Relaxed surfaces of Ba3MgTaNbO9 (P3m1)

Miller indices refer to the conventional cell with roughly a = 5.9 Å, c = 7.2 Å. A slab's termination, or an adsorbate's site, needn't be the most stable one. Unless it was free, the lattice is the bulk crystal's, which may come from another functional.

A (01-12) slab (12 Ba, 4 Mg, 4 Nb, 36 O and 4 Ta atoms), relaxed in r2SCAN with the first 22 atoms held:
60
Lattice="5.7834 0 0 0 12.279 0 0 0 27.3866" pbc="T T F"
O 1.401 7.559 11.73
O 4.382 7.559 11.73
Ba 0 0 12.245
Mg 2.892 6.151 12.229
O 2.892 0.004 12.251
O 1.401 4.718 12.761
O 4.382 4.718 12.761
Nb 0 3.462 13.135
O 0 9.539 13.134
Ba 2.892 9.549 13.208
O 1.452 2.039 13.693
O 4.332 2.039 13.693
Ta 2.892 0.638 14.232
Ba 0 6.828 14.16
O 2.892 6.824 14.255
O 1.491 11.645 14.627
O 4.293 11.645 14.627
O 0 4.09 15.147
Ba 2.892 4.086 15.142
Mg 0 10.237 15.125
O 1.491 8.804 15.658
O 4.293 8.804 15.658
O 2.891 5.992 7.524
O 2.892 10.731 8.505
Ba 0 10.834 8.517
Ta 2.892 4.537 8.612
O 1.37 3.493 8.816
O 4.416 3.495 8.815
Ba 2.891 8.122 9.308
Mg 0 2.116 9.448
O 0 8.34 9.381
O 1.439 0.598 9.79
O 4.344 0.599 9.789
Nb 2.892 11.657 10.131
O 2.892 5.439 10.263
Ba 0 5.518 10.38
O 1.435 10.269 10.804
O 4.349 10.27 10.804
Ba 2.892 2.619 11.328
Ta 0 8.843 11.309
O 0 2.736 11.354
O 2.892 1.352 16.019
Ba 0 1.472 16.085
Nb 2.892 7.537 16.075
O 1.44 6.082 16.568
O 4.344 6.083 16.568
Ba 2.892 10.871 17
O 0 10.908 17.12
Ta 0 4.728 17.234
O 1.453 3.487 17.582
O 4.33 3.487 17.583
Mg 2.892 1.989 17.919
O 2.892 8.002 18
Ba 0 8.238 18.072
O 4.262 0.589 18.55
O 1.521 0.589 18.55
Nb 0 11.825 18.774
Ba 2.891 5.509 18.867
O 0.001 5.64 18.881
O 0 10.386 19.864

A (11-20) slab (12 Ba, 4 Mg, 4 Nb, 36 O and 4 Ta atoms), relaxed in r2SCAN:
60
Lattice="7.1014 0 0 0 10.0171 0 0 0 27.3785" pbc="T T F"
O 2.262 9.147 7.981
O 4.695 0.946 8.105
O 6.969 7.401 8.299
Ba 4.752 8.437 8.992
Nb 1.33 8.185 9.182
Ba 2.326 1.408 9.314
O 4.922 3.471 9.258
O 2.446 6.584 9.267
O 7.022 0.182 9.407
Ba 0.018 5.08 9.433
Ta 5.698 1.632 9.469
Mg 3.635 4.981 9.653
O 0.045 2.607 10.651
O 2.309 9.127 10.732
O 2.318 4.096 10.758
O 4.883 5.939 10.769
O 4.681 0.989 10.869
O 0.118 7.463 10.987
O 2.265 1.694 12.23
Nb 1.245 3.313 12.207
O 0.006 4.996 12.24
Ba 2.402 6.739 12.25
Ta 5.888 6.724 12.235
Ba 0.045 9.973 12.209
Ba 4.733 3.369 12.336
O 4.825 8.327 12.252
Mg 3.522 9.988 12.253
O 7.066 2.481 13.579
O 2.316 4.125 13.591
O 4.771 5.864 13.602
O 4.771 0.856 13.776
O 7.066 7.49 13.799
O 2.316 9.134 13.787
Ba 4.733 8.377 15.043
Ba 2.402 1.73 15.129
Ta 5.888 1.715 15.143
O 4.825 3.319 15.127
Mg 3.522 4.979 15.125
O 2.265 6.703 15.149
O 0.006 10.004 15.138
Ba 0.045 4.965 15.17
Nb 1.245 8.322 15.172
O 0.118 2.454 16.391
O 4.681 5.998 16.51
O 4.883 0.93 16.609
O 2.309 4.118 16.647
O 2.318 9.104 16.62
O 0.045 7.616 16.728
Mg 3.635 9.99 17.726
Ba 0.018 0.072 17.946
Ta 5.698 6.64 17.909
O 7.022 5.19 17.972
O 2.446 1.576 18.112
Ba 2.326 6.416 18.064
O 4.922 8.479 18.12
Nb 1.33 3.176 18.196
Ba 4.752 3.428 18.387
O 6.969 2.393 19.079
O 4.695 5.954 19.274
O 2.262 4.139 19.398

A (01-12) slab (12 Ba, 4 Mg, 4 Nb, 36 O and 4 Ta atoms), relaxed in r2SCAN with the first 27 atoms held:
60
Lattice="5.7834 0 0 0 12.279 0 0 0 29.3321" pbc="T T F"
O 1.491 8.804 12.295
O 4.293 8.804 12.295
O 2.892 1.346 12.667
Ba 0 1.356 12.742
Nb 2.892 7.548 12.669
O 1.44 6.125 13.227
O 4.343 6.125 13.227
Ba 2.892 10.914 13.693
Ta 0 4.724 13.765
O 0 10.91 13.788
O 1.401 3.452 14.161
O 4.382 3.452 14.161
Mg 2.892 2.044 14.659
Ba 0 8.172 14.675
O 2.892 8.176 14.681
O 1.401 0.611 15.192
O 4.382 0.611 15.192
O 0 5.432 15.564
Ba 2.892 5.442 15.639
Nb 0 11.634 15.566
O 1.452 10.211 16.124
O 4.332 10.211 16.124
Ba 0 2.721 16.59
O 2.892 2.717 16.685
Ta 2.892 8.81 16.662
O 1.491 7.538 17.057
O 4.293 7.538 17.057
O 0 2.41 8.037
Ba 2.892 2.785 8.116
O 2.892 0.245 8.909
Ba 0 0.019 9.049
O 1.396 4.547 9.415
O 4.387 4.547 9.415
Nb 0 3.36 9.683
O 1.423 1.956 10.422
O 4.36 1.956 10.422
Ba 0 6.613 10.745
Ta 2.892 0.51 10.824
O 2.892 6.747 11.022
O 1.431 11.577 11.277
O 4.353 11.577 11.277
Ba 2.892 4.069 11.687
O 0 4.132 11.855
Mg 0 10.216 11.917
Ba 2.892 0.065 17.43
Mg 0 6.067 17.397
O 0 12.256 17.69
O 1.482 4.666 18.135
O 4.302 4.666 18.135
Nb 2.892 3.486 18.356
Ba 0 9.599 18.358
O 2.892 9.597 18.498
O 1.533 2.026 19.173
O 4.25 2.026 19.173
Ta 0 0.793 19.741
Mg 2.892 10.613 20.04
O 1.402 11.709 20.185
O 4.381 11.709 20.185
Ba 2.892 1.387 21.337
O 0 1.487 21.447

A (01-11) slab (9 Ba, 3 Mg, 3 Nb, 27 O and 3 Ta atoms), relaxed in r2SCAN with the first 21 atoms held:
45
Lattice="5.7834 0 0 -2.8917 8.69 0 0 0 28.0891" pbc="T T F"
O 2.892 0.007 11.929
O 0 2.888 12.012
Ba 2.892 2.886 12.005
Ba 0 5.8 11.993
Ba 2.892 8.682 12.003
O 2.892 5.764 12.081
Mg 2.892 0.001 14.04
O 1.401 1.495 14.039
O 4.382 1.495 14.039
O -1.44 4.326 14.05
O 1.44 4.326 14.05
Nb 2.892 5.854 13.998
Ta 0 2.826 14.09
O -1.491 7.163 14.064
O 1.491 7.163 14.064
O 0 2.894 16.022
Ba 2.892 2.879 16.096
Ba 0 5.773 16.098
O 2.892 5.775 16.105
Ba 2.892 8.686 16.086
O 0 8.651 16.174
O 2.892 0.267 8.015
O 0 2.668 7.999
Ba 0 0.049 8.109
Ba 2.892 2.8 8.094
Nb 0 3.014 9.872
O 1.459 4.264 9.909
O 4.324 4.264 9.909
O -1.465 7.299 9.896
O 1.465 7.299 9.896
Ta 0 8.564 9.94
O 1.435 1.446 9.998
O 4.348 1.446 9.998
Mg 2.892 5.791 10.13
Nb 2.892 0.078 18.005
Mg 0 2.812 18.005
O 1.49 1.336 18.123
O 4.293 1.336 18.123
O -1.427 4.397 18.184
O 1.427 4.397 18.184
Ta 2.892 5.681 18.345
O -1.364 7.193 18.253
O 1.364 7.193 18.253
Ba 0 5.704 20.007
O 2.892 5.758 20.172

A (11-21) slab (12 Ba, 4 Mg, 4 Nb, 36 O and 4 Ta atoms), relaxed in r2SCAN with the first 22 atoms held:
60
Lattice="9.1585 0 0 3.6803 8.3865 0 0 0 27.3665" pbc="T T F"
O 8.18 1.417 11.876
Ba 5.531 5.607 11.906
O 5.504 0.6 12.349
O 2.769 4.796 12.338
Mg 0.942 0.615 12.352
Ba 9.179 4.002 12.792
O 6.511 8.179 12.813
O 6.411 3.159 13.173
Ta 8.216 7.361 13.212
O 3.643 7.334 13.256
Ba 3.68 2.404 13.684
O 10.094 6.601 13.683
O 7.396 5.859 14.11
O 0.948 1.647 14.193
Nb 2.843 5.846 14.165
Ba 7.357 0.818 14.584
O 4.528 5.014 14.554
O 4.595 0.006 15.016
O 1.852 4.197 15.027
Mg 6.449 4.212 15.03
O 8.337 3.39 15.491
Ba 5.527 7.599 15.47
O 4.235 7.89 7.702
O 2.592 2.632 8.925
O 6.696 6.381 9.01
Nb 4.847 6.802 8.971
Ba 9.166 1.86 9.202
O 3.708 5.431 9.614
O 6.423 1.073 9.847
Mg 8.215 5.32 9.895
Ba 3.856 0.565 10.015
O 10.116 4.665 10.05
Ta 2.665 3.711 10.412
O 4.689 7.975 10.432
O 7.339 3.728 10.524
O 4.518 3.014 11.006
Ba 11.009 7.205 11.07
Nb 6.479 2.236 11.388
O 1.802 2.315 11.434
O 8.309 6.481 11.466
Ta 10.072 2.618 15.905
O 11.924 6.697 15.93
O 5.538 2.508 16.046
O 2.764 1.803 16.324
Ba 9.154 5.938 16.525
O 6.315 5.302 16.759
Nb 4.735 0.944 16.943
O 9.196 1.128 16.88
Ba 3.683 4.253 17.259
O 6.449 0.127 17.362
Mg 12.074 7.879 17.489
O 10.22 3.541 17.647
O 7.201 7.864 17.614
Ba 7.281 2.964 18.177
O 4.602 7.292 18.436
O 4.459 1.918 18.495
Ta 6.267 6.089 18.466
Ba 1.972 1.297 18.854
O 7.967 5.594 18.987
O 5.388 4.672 19.235
